Relaxed structures from a DFT study of As on Ir's site at the coherent twin boundary on (111) in Ir (Fm-3m)

They can include metastable forms and reference structures, such as a clean host or a free molecule. Learned potentials proposed many of the starting structures, and made any amorphous part.

A guest at one site (AsIr191), relaxed in r2SCAN:
192
Lattice="8.1569 -4.7094 0 0 9.4187 0 0 0 35.5277" pbc="T T T"
Ir 5.44 -0.001 -0.003
Ir 2.719 4.712 -0.003
Ir 8.155 4.708 -0.003
Ir 5.438 -3.14 2.211
Ir 1.359 -0.783 2.212
Ir 4.079 -0.783 2.212
Ir 6.801 -0.787 2.222
Ir 0.001 1.569 2.212
Ir 2.719 1.57 2.219
Ir 5.436 1.569 2.212
Ir 1.361 3.924 2.212
Ir 4.077 3.924 2.212
Ir 6.794 3.922 2.222
Ir 0 6.279 2.211
Ir 2.719 6.283 2.222
Ir 6.8 -3.921 4.439
Ir 5.433 -1.569 4.439
Ir 8.148 -1.565 4.424
Ir 1.36 0.785 4.439
Ir 4.078 0.785 4.439
Ir 6.795 0.789 4.439
Ir 2.719 3.139 4.439
Ir 5.447 3.145 4.424
Ir 1.357 5.49 4.439
Ir 4.08 5.49 4.439
Ir 0.005 7.849 4.439
Ir 2.719 7.839 4.424
Ir 6.796 -2.352 6.644
Ir 2.719 -0.009 6.646
Ir 8.154 0 6.644
Ir 1.352 2.359 6.646
Ir 4.086 2.359 6.646
Ir 6.798 2.357 6.644
Ir 5.44 4.709 6.644
Ir 1.361 7.062 6.644
Ir 4.077 7.062 6.644
Ir 0.009 0.005 6.654
Ir 5.429 0.005 6.654
Ir 2.719 4.699 6.654
Ir 5.438 -3.14 8.878
Ir 8.137 -3.145 8.878
Ir 4.093 -0.799 8.878
Ir 6.803 -0.788 8.878
As 2.719 1.57 8.878
Ir 5.458 1.564 8.878
Ir 1.355 3.944 8.878
Ir 4.083 3.944 8.878
Ir 6.792 3.921 8.878
Ir 0 6.279 8.878
Ir 2.719 6.286 8.878
Ir 1.345 8.62 8.878
Ir 6.796 -2.352 11.113
Ir 0.009 0.005 11.103
Ir 2.719 -0.009 11.11
Ir 5.429 0.005 11.103
Ir 8.154 0 11.113
Ir 1.352 2.359 11.11
Ir 4.086 2.359 11.11
Ir 6.798 2.357 11.113
Ir 2.719 4.699 11.103
Ir 5.44 4.709 11.113
Ir 1.361 7.062 11.113
Ir 4.077 7.062 11.113
Ir 6.8 -3.921 13.318
Ir 5.433 -1.569 13.318
Ir 8.148 -1.565 13.333
Ir 1.36 0.785 13.317
Ir 4.078 0.785 13.317
Ir 6.795 0.789 13.318
Ir 2.719 3.139 13.317
Ir 5.447 3.145 13.333
Ir 1.357 5.49 13.318
Ir 4.08 5.49 13.318
Ir 0.005 7.849 13.318
Ir 2.719 7.839 13.333
Ir 5.438 -3.14 15.546
Ir 1.359 -0.783 15.545
Ir 4.079 -0.783 15.545
Ir 6.801 -0.787 15.535
Ir 0.001 1.569 15.545
Ir 2.719 1.57 15.538
Ir 5.436 1.569 15.545
Ir 1.361 3.924 15.545
Ir 4.077 3.924 15.545
Ir 6.794 3.922 15.535
Ir 0 6.279 15.546
Ir 2.719 6.283 15.535
Ir 4.078 -2.356 17.763
Ir 6.797 -2.354 17.763
Ir 2.719 0 17.762
Ir 5.44 -0.001 17.76
Ir 1.36 2.355 17.762
Ir 4.078 2.355 17.762
Ir 6.798 2.355 17.763
Ir -0.001 4.71 17.763
Ir 2.719 4.712 17.76
Ir 5.439 4.71 17.763
Ir 8.155 4.708 17.76
Ir 1.36 7.063 17.763
Ir 6.797 -3.924 19.981
Ir 2.719 -1.569 19.982
Ir 5.438 -1.57 19.981
Ir 1.361 0.786 19.983
Ir 4.077 0.786 19.983
Ir 6.797 0.785 19.981
Ir 0 3.139 19.982
Ir 2.719 3.138 19.983
Ir 5.437 3.139 19.982
Ir 1.359 5.494 19.981
Ir 4.079 5.494 19.981
Ir 0 7.849 19.981
Ir 5.438 -3.14 22.205
Ir 1.359 -0.785 22.205
Ir 4.079 -0.785 22.205
Ir 6.797 -0.785 22.203
Ir 0 1.57 22.205
Ir 2.719 1.57 22.206
Ir 5.438 1.57 22.205
Ir 1.359 3.925 22.205
Ir 4.079 3.925 22.205
Ir 6.798 3.925 22.203
Ir 0 6.279 22.205
Ir 2.719 6.278 22.203
Ir 4.078 -2.355 24.413
Ir 6.797 -2.355 24.413
Ir -0.001 0 24.413
Ir 2.719 0 24.413
Ir 5.439 0 24.413
Ir 1.36 2.354 24.413
Ir 4.078 2.354 24.413
Ir 6.797 2.355 24.413
Ir 0 4.709 24.413
Ir 2.719 4.71 24.413
Ir 5.438 4.709 24.413
Ir 1.36 7.064 24.413
Ir 6.797 -3.924 26.642
Ir 2.719 -1.57 26.642
Ir 5.438 -1.57 26.642
Ir 1.36 0.785 26.642
Ir 4.078 0.785 26.642
Ir 6.798 0.785 26.642
Ir 0 3.139 26.642
Ir 2.719 3.139 26.642
Ir 5.438 3.139 26.642
Ir 1.359 5.494 26.642
Ir 4.079 5.494 26.642
Ir 0 7.849 26.642
Ir 4.078 -2.355 28.871
Ir 6.797 -2.355 28.871
Ir -0.001 0 28.871
Ir 2.719 0 28.872
Ir 5.439 0 28.871
Ir 1.36 2.354 28.872
Ir 4.078 2.354 28.872
Ir 6.797 2.355 28.871
Ir 0 4.709 28.871
Ir 2.719 4.71 28.871
Ir 5.438 4.709 28.871
Ir 1.36 7.064 28.871
Ir 5.438 -3.14 31.079
Ir 1.359 -0.785 31.08
Ir 4.079 -0.785 31.08
Ir 6.797 -0.785 31.081
Ir 0 1.57 31.08
Ir 2.719 1.57 31.079
Ir 5.438 1.57 31.08
Ir 1.359 3.925 31.08
Ir 4.079 3.925 31.08
Ir 6.798 3.925 31.081
Ir 0 6.279 31.079
Ir 2.719 6.278 31.081
Ir 6.797 -3.924 33.304
Ir 2.719 -1.569 33.303
Ir 5.438 -1.57 33.304
Ir 1.361 0.786 33.301
Ir 4.077 0.786 33.301
Ir 6.797 0.785 33.304
Ir 0 3.139 33.303
Ir 2.719 3.138 33.301
Ir 5.437 3.139 33.303
Ir 1.359 5.494 33.304
Ir 4.079 5.494 33.304
Ir 0 7.849 33.304
Ir 4.078 -2.356 35.521
Ir 6.797 -2.354 35.521
Ir 2.719 0 35.523
Ir 1.36 2.355 35.523
Ir 4.078 2.355 35.523
Ir 6.798 2.355 35.521
Ir -0.001 4.71 35.521
Ir 5.439 4.71 35.521
Ir 1.36 7.063 35.521

A guest at one site (AsIr191), relaxed in r2SCAN:
192
Lattice="8.1569 -4.7094 0 0 9.4187 0 0 0 35.5277" pbc="T T T"
Ir 4.082 -2.357 0.002
Ir 4.075 2.353 0.002
Ir 0 4.713 0.002
Ir 5.432 -3.136 2.203
Ir 1.359 -0.784 2.211
Ir 4.076 -0.782 2.215
Ir 6.796 -0.789 2.215
Ir 0 1.569 2.211
Ir 2.725 1.573 2.203
Ir 5.442 1.571 2.215
Ir 1.361 3.921 2.215
Ir 4.081 3.927 2.215
Ir 6.798 3.925 2.211
Ir 0 6.273 2.203
Ir 2.715 6.28 2.215
Ir 6.788 -3.919 4.42
Ir 2.711 -1.565 4.444
Ir 5.435 -1.568 4.436
Ir 1.369 0.79 4.42
Ir 4.082 0.787 4.436
Ir 6.797 0.781 4.436
Ir 0 3.13 4.444
Ir 2.722 3.141 4.436
Ir 5.446 3.144 4.444
Ir 1.36 5.491 4.436
Ir 4.075 5.496 4.436
Ir 0 7.838 4.42
Ir 4.079 -2.355 6.649
Ir 6.794 -2.35 6.648
Ir 2.725 0.001 6.648
Ir 5.438 0 6.648
Ir 6.795 2.349 6.648
Ir 1.363 2.36 6.648
Ir 4.077 2.354 6.649
Ir 0 4.711 6.649
Ir 2.719 4.709 6.648
Ir 5.432 4.71 6.648
Ir 1.362 7.058 6.648
As 0 0 6.684
Ir 5.448 -3.145 8.877
Ir 1.375 -0.794 8.892
Ir 4.08 -0.785 8.882
Ir 6.797 -0.783 8.882
Ir 0 1.587 8.892
Ir 2.709 1.564 8.877
Ir 5.437 1.569 8.882
Ir 1.36 3.926 8.882
Ir 4.077 3.924 8.882
Ir 6.782 3.916 8.892
Ir 0 6.291 8.877
Ir 2.72 6.278 8.882
Ir 4.077 -2.354 11.115
Ir 6.793 -2.355 11.116
Ir 0 0 11.1
Ir 2.721 0.004 11.116
Ir 5.438 0 11.11
Ir 1.364 2.355 11.116
Ir 4.08 2.356 11.115
Ir 6.8 2.351 11.116
Ir 0 4.707 11.115
Ir 2.719 4.709 11.11
Ir 5.436 4.713 11.116
Ir 1.357 7.061 11.116
Ir 6.798 -3.925 13.319
Ir 2.719 -1.57 13.322
Ir 5.439 -1.57 13.319
Ir 1.358 0.784 13.319
Ir 4.077 0.784 13.319
Ir 6.797 0.786 13.319
Ir 0 3.14 13.322
Ir 2.718 3.139 13.319
Ir 5.438 3.139 13.322
Ir 1.36 5.496 13.319
Ir 4.08 5.493 13.319
Ir 0 7.85 13.319
Ir 5.437 -3.139 15.544
Ir 1.36 -0.785 15.542
Ir 4.079 -0.785 15.543
Ir 6.797 -0.784 15.543
Ir 0 1.57 15.542
Ir 2.72 1.57 15.544
Ir 5.437 1.569 15.543
Ir 1.36 3.925 15.543
Ir 4.078 3.924 15.543
Ir 6.797 3.924 15.542
Ir 0 6.278 15.544
Ir 2.719 6.278 15.543
Ir 4.079 -2.355 17.762
Ir 6.798 -2.355 17.763
Ir 0 0 17.763
Ir 2.718 0 17.763
Ir 5.438 0 17.761
Ir 1.359 2.354 17.763
Ir 4.078 2.354 17.762
Ir 6.798 2.355 17.763
Ir 0 4.71 17.762
Ir 2.719 4.709 17.761
Ir 5.439 4.71 17.763
Ir 1.359 7.065 17.763
Ir 6.797 -3.924 19.982
Ir 2.719 -1.57 19.982
Ir 5.438 -1.569 19.982
Ir 1.36 0.785 19.982
Ir 4.079 0.785 19.982
Ir 6.797 0.785 19.982
Ir 0 3.14 19.982
Ir 2.719 3.14 19.982
Ir 5.438 3.139 19.982
Ir 1.36 5.494 19.982
Ir 4.078 5.494 19.982
Ir 0 7.849 19.982
Ir 5.438 -3.14 22.205
Ir 1.359 -0.784 22.205
Ir 4.079 -0.785 22.205
Ir 6.797 -0.785 22.205
Ir 0 1.569 22.205
Ir 2.719 1.57 22.205
Ir 5.438 1.57 22.205
Ir 1.359 3.925 22.205
Ir 4.078 3.924 22.205
Ir 6.798 3.925 22.205
Ir 0 6.279 22.205
Ir 2.719 6.279 22.205
Ir 4.078 -2.355 24.413
Ir 6.797 -2.354 24.413
Ir 0 0 24.412
Ir 2.719 0 24.413
Ir 5.438 0 24.413
Ir 1.359 2.355 24.413
Ir 4.078 2.355 24.413
Ir 6.797 2.355 24.413
Ir 0 4.709 24.413
Ir 2.719 4.709 24.413
Ir 5.438 4.709 24.413
Ir 1.36 7.064 24.413
Ir 6.798 -3.925 26.642
Ir 2.719 -1.57 26.641
Ir 5.438 -1.57 26.642
Ir 1.359 0.785 26.642
Ir 4.078 0.785 26.642
Ir 6.798 0.785 26.642
Ir 0 3.14 26.641
Ir 2.719 3.139 26.642
Ir 5.438 3.139 26.641
Ir 1.359 5.495 26.642
Ir 4.079 5.494 26.642
Ir 0 7.849 26.642
Ir 4.078 -2.354 28.872
Ir 6.797 -2.354 28.87
Ir 0 0 28.87
Ir 2.72 0 28.87
Ir 5.438 0 28.87
Ir 1.36 2.355 28.87
Ir 4.079 2.355 28.872
Ir 6.797 2.354 28.87
Ir 0 4.708 28.872
Ir 2.719 4.709 28.87
Ir 5.437 4.709 28.87
Ir 1.36 7.064 28.87
Ir 5.438 -3.14 31.078
Ir 1.358 -0.784 31.076
Ir 4.078 -0.785 31.08
Ir 6.797 -0.785 31.08
Ir 0 1.568 31.076
Ir 2.719 1.57 31.078
Ir 5.438 1.57 31.08
Ir 1.359 3.924 31.08
Ir 4.079 3.925 31.08
Ir 6.799 3.925 31.076
Ir 0 6.28 31.078
Ir 2.719 6.279 31.08
Ir 6.797 -3.924 33.301
Ir 2.72 -1.57 33.303
Ir 5.437 -1.57 33.3
Ir 1.36 0.785 33.301
Ir 4.079 0.786 33.3
Ir 6.798 0.784 33.3
Ir 0 3.141 33.303
Ir 2.72 3.14 33.3
Ir 5.437 3.139 33.303
Ir 1.359 5.494 33.3
Ir 4.078 5.495 33.3
Ir 0 7.849 33.301
Ir 6.798 -2.354 35.517
Ir 0 0 35.522
Ir 2.719 -0.001 35.517
Ir 5.438 0 35.52
Ir 1.359 2.355 35.517
Ir 6.796 2.355 35.517
Ir 2.719 4.709 35.52
Ir 5.438 4.708 35.517
Ir 1.36 7.065 35.517

A guest at one site (AsIr191), relaxed in r2SCAN:
192
Lattice="8.1569 -4.7094 0 0 9.4187 0 0 0 35.5277" pbc="T T T"
Ir 5.435 -3.137 2.215
Ir 8.149 -3.135 2.198
Ir 4.072 -0.781 2.22
Ir 6.794 -0.784 2.215
Ir 2.727 1.574 2.198
Ir 5.44 1.572 2.215
Ir 1.359 3.917 2.22
Ir 4.082 3.925 2.215
Ir 6.804 3.928 2.22
Ir 0.001 6.276 2.215
Ir 2.718 6.276 2.215
Ir 1.359 8.625 2.198
Ir 5.437 -1.569 4.44
Ir 8.153 -1.564 4.439
As 1.359 0.785 4.444
Ir 4.085 0.785 4.439
Ir 6.797 0.785 4.441
Ir 2.723 3.145 4.439
Ir 5.439 3.14 4.44
Ir 8.154 3.134 4.439
Ir 1.359 5.494 4.44
Ir 4.078 5.494 4.441
Ir 6.791 5.495 4.439
Ir 2.722 7.843 4.439
Ir 6.805 -2.359 6.644
Ir 4.071 2.35 6.644
Ir 1.359 7.073 6.644
Ir 4.082 -2.356 6.651
Ir 2.723 -0.002 6.664
Ir 5.441 -0.002 6.651
Ir 1.359 2.359 6.664
Ir 6.794 2.354 6.651
Ir 0.001 4.713 6.651
Ir 2.718 4.713 6.651
Ir 5.435 4.707 6.651
Ir 8.153 4.707 6.664
Ir 1.359 -0.785 8.885
Ir 4.079 -0.785 8.894
Ir 6.801 -0.785 8.878
Ir 0 1.57 8.885
Ir 2.719 1.57 8.885
Ir 5.436 1.566 8.878
Ir 8.155 1.573 8.878
Ir 1.359 3.925 8.894
Ir 4.074 3.924 8.878
Ir 6.797 3.924 8.894
Ir 2.721 6.283 8.878
Ir 5.44 6.276 8.878
Ir 4.081 -2.354 11.11
Ir 6.798 -2.355 11.111
Ir 2.72 0 11.112
Ir 5.439 -0.002 11.11
Ir 1.359 2.356 11.112
Ir 4.078 2.355 11.111
Ir 6.795 2.355 11.11
Ir 0.002 4.711 11.11
Ir 2.717 4.711 11.11
Ir 5.437 4.707 11.11
Ir 8.156 4.709 11.112
Ir 1.359 7.064 11.111
Ir 6.797 -3.924 13.32
Ir 2.719 -1.57 13.32
Ir 5.438 -1.57 13.32
Ir 1.359 0.785 13.32
Ir 4.079 0.785 13.32
Ir 6.797 0.785 13.314
Ir 0 3.14 13.32
Ir 2.719 3.14 13.32
Ir 5.438 3.14 13.32
Ir 1.359 5.494 13.32
Ir 4.078 5.494 13.314
Ir 0 7.849 13.32
Ir 5.438 -3.139 15.542
Ir 1.359 -0.785 15.542
Ir 4.079 -0.785 15.542
Ir 6.797 -0.786 15.542
Ir 0 1.57 15.542
Ir 2.719 1.57 15.542
Ir 5.437 1.57 15.542
Ir 1.359 3.925 15.542
Ir 4.078 3.924 15.542
Ir 6.797 3.924 15.542
Ir 0.001 6.279 15.542
Ir 2.718 6.279 15.542
Ir 4.079 -2.355 17.761
Ir 6.797 -2.355 17.762
Ir 0 0 17.762
Ir 2.719 0 17.762
Ir 5.438 0 17.761
Ir 1.359 2.355 17.762
Ir 4.078 2.355 17.762
Ir 6.797 2.354 17.761
Ir 0 4.71 17.761
Ir 2.719 4.71 17.761
Ir 5.438 4.709 17.761
Ir 1.359 7.064 17.762
Ir 6.798 -3.924 19.981
Ir 2.719 -1.57 19.981
Ir 5.438 -1.57 19.982
Ir 1.359 0.785 19.982
Ir 4.078 0.785 19.981
Ir 6.797 0.785 19.981
Ir 0 3.139 19.981
Ir 2.719 3.139 19.981
Ir 5.438 3.14 19.982
Ir 1.359 5.494 19.982
Ir 4.078 5.494 19.981
Ir 0 7.849 19.981
Ir 5.438 -3.14 22.204
Ir 1.359 -0.785 22.204
Ir 4.079 -0.785 22.204
Ir 6.797 -0.785 22.204
Ir 0 1.57 22.204
Ir 2.719 1.57 22.204
Ir 5.438 1.57 22.204
Ir 1.359 3.925 22.204
Ir 4.078 3.924 22.204
Ir 6.797 3.924 22.204
Ir 0 6.279 22.204
Ir 2.719 6.279 22.204
Ir 4.079 -2.355 24.412
Ir 6.797 -2.354 24.412
Ir 0.001 0 24.412
Ir 2.718 0 24.412
Ir 5.438 0 24.412
Ir 1.359 2.354 24.412
Ir 4.079 2.355 24.412
Ir 6.797 2.355 24.412
Ir 0 4.709 24.412
Ir 2.719 4.709 24.412
Ir 5.438 4.709 24.412
Ir 1.359 7.063 24.412
Ir 6.797 -3.924 26.64
Ir 2.719 -1.57 26.64
Ir 5.437 -1.569 26.643
Ir 1.359 0.785 26.641
Ir 4.079 0.785 26.64
Ir 6.797 0.785 26.641
Ir 0 3.14 26.64
Ir 2.719 3.14 26.64
Ir 5.438 3.14 26.643
Ir 1.359 5.494 26.643
Ir 4.078 5.494 26.641
Ir 0 7.849 26.64
Ir 4.079 -2.354 28.871
Ir 6.798 -2.355 28.87
Ir 0.001 0.001 28.868
Ir 2.718 0.001 28.868
Ir 5.438 0 28.871
Ir 1.359 2.354 28.868
Ir 4.078 2.355 28.87
Ir 6.797 2.355 28.871
Ir 0 4.709 28.871
Ir 2.719 4.709 28.871
Ir 5.438 4.709 28.871
Ir 1.359 7.064 28.87
Ir 5.437 -3.139 31.078
Ir 1.359 -0.785 31.078
Ir 4.079 -0.786 31.08
Ir 6.796 -0.785 31.078
Ir 0 1.57 31.078
Ir 2.719 1.57 31.078
Ir 5.438 1.571 31.078
Ir 1.359 3.926 31.08
Ir 4.079 3.925 31.078
Ir 6.796 3.924 31.08
Ir 0 6.278 31.078
Ir 2.719 6.278 31.078
Ir 6.797 -3.925 33.297
Ir 2.72 -1.569 33.297
Ir 5.441 -1.572 33.31
Ir 1.359 0.785 33.302
Ir 4.078 0.784 33.297
Ir 6.797 0.785 33.301
Ir 0.001 3.14 33.297
Ir 2.718 3.14 33.297
Ir 5.434 3.138 33.31
Ir 1.359 5.498 33.31
Ir 4.078 5.494 33.301
Ir -0.001 7.849 33.297
Ir 6.792 -2.351 35.511
Ir 0 0 35.517
Ir 2.719 0 35.517
Ir 5.435 0.003 35.524
Ir 8.155 -0.004 35.524
Ir 1.359 2.354 35.517
Ir 4.084 2.358 35.511
Ir 6.802 2.355 35.524
Ir 2.721 4.706 35.524
Ir 5.44 4.713 35.524
Ir 1.359 7.058 35.511
Ir 4.074 7.064 35.524

A guest at one site (AsIr191), relaxed in r2SCAN:
192
Lattice="8.1569 -4.7094 0 0 9.4187 0 0 0 35.5277" pbc="T T T"
Ir 0.007 0.004 0.001
Ir 5.43 0.004 0.001
Ir 2.719 4.701 0.001
Ir 5.438 -3.14 2.216
Ir 8.15 -3.14 2.217
Ir 4.082 -0.79 2.217
Ir 6.798 -0.785 2.217
As 2.719 1.57 2.207
Ir 5.445 1.569 2.217
Ir 1.357 3.931 2.217
Ir 4.081 3.931 2.217
Ir 6.797 3.924 2.217
Ir 0 6.279 2.216
Ir 2.719 6.279 2.217
Ir 1.355 8.628 2.217
Ir 2.719 -1.561 4.436
Ir 5.441 -1.57 4.443
Ir 6.799 0.782 4.443
Ir 0.007 3.135 4.436
Ir 5.43 3.135 4.436
Ir 8.154 3.139 4.443
Ir 1.361 5.497 4.443
Ir 4.077 5.497 4.443
Ir 6.795 5.492 4.443
Ir 1.351 0.78 4.459
Ir 4.087 0.78 4.459
Ir 2.719 3.149 4.459
Ir 4.08 -2.351 6.649
Ir 6.8 -2.358 6.649
Ir 6.795 2.352 6.649
Ir 0.004 4.709 6.649
Ir 5.434 4.709 6.649
Ir 1.358 7.068 6.649
Ir 2.719 0 6.657
Ir 5.445 -0.004 6.661
Ir 1.36 2.354 6.657
Ir 4.078 2.354 6.657
Ir 2.719 4.717 6.661
Ir 8.15 4.705 6.661
Ir 5.438 -3.14 8.881
Ir 1.36 -0.785 8.886
Ir 4.078 -0.785 8.886
Ir 6.792 -0.782 8.873
Ir 0 1.57 8.886
Ir 2.719 1.57 8.88
Ir 5.438 1.57 8.886
Ir 1.359 3.924 8.886
Ir 4.079 3.924 8.886
Ir 6.802 3.927 8.873
Ir 0 6.279 8.881
Ir 2.719 6.273 8.873
Ir 6.797 -2.353 11.109
Ir 0 0 11.112
Ir 2.719 -0.001 11.111
Ir 5.438 0 11.112
Ir 8.155 0 11.109
Ir 1.359 2.355 11.111
Ir 4.079 2.355 11.111
Ir 6.798 2.357 11.109
Ir 2.719 4.71 11.112
Ir 5.44 4.709 11.109
Ir 1.361 7.062 11.109
Ir 4.077 7.062 11.109
Ir 6.797 -3.925 13.319
Ir 2.719 -1.57 13.318
Ir 5.438 -1.57 13.319
Ir 1.359 0.785 13.319
Ir 4.079 0.785 13.319
Ir 6.798 0.784 13.319
Ir 0 3.14 13.318
Ir 2.719 3.14 13.319
Ir 5.438 3.14 13.318
Ir 1.36 5.495 13.319
Ir 4.078 5.495 13.319
Ir -0.001 7.849 13.319
Ir 5.438 -3.14 15.542
Ir 1.36 -0.785 15.542
Ir 4.078 -0.785 15.542
Ir 6.797 -0.785 15.54
Ir 0 1.57 15.542
Ir 2.719 1.57 15.54
Ir 5.438 1.57 15.542
Ir 1.359 3.924 15.542
Ir 4.079 3.924 15.542
Ir 6.798 3.925 15.54
Ir 0 6.279 15.542
Ir 2.719 6.279 15.54
Ir 4.078 -2.355 17.761
Ir 6.798 -2.354 17.761
Ir 0 0 17.761
Ir 2.719 0 17.761
Ir 5.438 0 17.761
Ir 1.36 2.355 17.761
Ir 4.078 2.355 17.761
Ir 6.797 2.355 17.761
Ir 0 4.709 17.761
Ir 2.719 4.71 17.761
Ir 5.438 4.709 17.761
Ir 1.36 7.064 17.761
Ir 6.797 -3.925 19.981
Ir 2.719 -1.57 19.981
Ir 5.438 -1.57 19.981
Ir 1.359 0.785 19.98
Ir 4.079 0.785 19.98
Ir 6.797 0.784 19.981
Ir 0 3.14 19.981
Ir 2.719 3.14 19.98
Ir 5.438 3.14 19.981
Ir 1.36 5.495 19.981
Ir 4.078 5.495 19.981
Ir 0 7.849 19.981
Ir 5.438 -3.14 22.203
Ir 1.36 -0.785 22.203
Ir 4.078 -0.785 22.203
Ir 6.797 -0.785 22.204
Ir 0 1.57 22.203
Ir 2.719 1.57 22.203
Ir 5.438 1.57 22.203
Ir 1.359 3.924 22.203
Ir 4.079 3.924 22.203
Ir 6.797 3.924 22.204
Ir 0 6.279 22.203
Ir 2.719 6.279 22.204
Ir 4.079 -2.355 24.412
Ir 6.797 -2.355 24.412
Ir 0 0 24.412
Ir 2.719 0 24.411
Ir 5.438 0 24.412
Ir 1.36 2.355 24.411
Ir 4.078 2.355 24.411
Ir 6.798 2.355 24.412
Ir 0 4.71 24.412
Ir 2.719 4.71 24.412
Ir 5.438 4.71 24.412
Ir 1.359 7.064 24.412
Ir 6.798 -3.925 26.642
Ir 2.719 -1.569 26.64
Ir 5.438 -1.57 26.642
Ir 1.36 0.785 26.639
Ir 4.078 0.785 26.639
Ir 6.797 0.785 26.642
Ir 0.001 3.139 26.64
Ir 2.719 3.139 26.639
Ir 5.437 3.139 26.64
Ir 1.36 5.494 26.642
Ir 4.078 5.494 26.642
Ir 0 7.849 26.642
Ir 6.797 -2.354 28.869
Ir 2.719 0 28.869
Ir 5.44 -0.001 28.872
Ir 8.156 0 28.869
Ir 1.36 2.354 28.869
Ir 4.078 2.354 28.869
Ir 6.798 2.355 28.869
Ir 2.719 4.712 28.872
Ir 5.439 4.71 28.869
Ir 8.155 4.708 28.872
Ir 1.36 7.063 28.869
Ir 4.078 7.063 28.869
Ir 5.438 -3.14 31.077
Ir 1.359 -0.784 31.074
Ir 4.079 -0.784 31.074
Ir 6.801 -0.787 31.086
Ir 0 1.569 31.074
Ir 2.719 1.57 31.078
Ir 5.438 1.569 31.074
Ir 1.36 3.925 31.074
Ir 4.078 3.925 31.074
Ir 6.794 3.922 31.086
Ir 0 6.279 31.077
Ir 2.719 6.283 31.086
Ir 6.8 -3.921 33.304
Ir 5.434 -1.569 33.304
Ir 8.151 -1.566 33.29
Ir 1.36 0.785 33.297
Ir 4.078 0.785 33.297
Ir 6.795 0.788 33.304
Ir 2.719 3.139 33.297
Ir 5.444 3.143 33.29
Ir 1.358 5.49 33.304
Ir 4.08 5.49 33.304
Ir 0.004 7.85 33.304
Ir 2.719 7.842 33.29
Ir 6.795 -2.352 35.522
Ir 2.719 -0.009 35.506
Ir 8.153 0.001 35.522
Ir 1.351 2.359 35.506
Ir 4.086 2.359 35.506
Ir 6.8 2.357 35.522
Ir 5.441 4.71 35.522
Ir 1.361 7.061 35.522
Ir 4.077 7.061 35.522
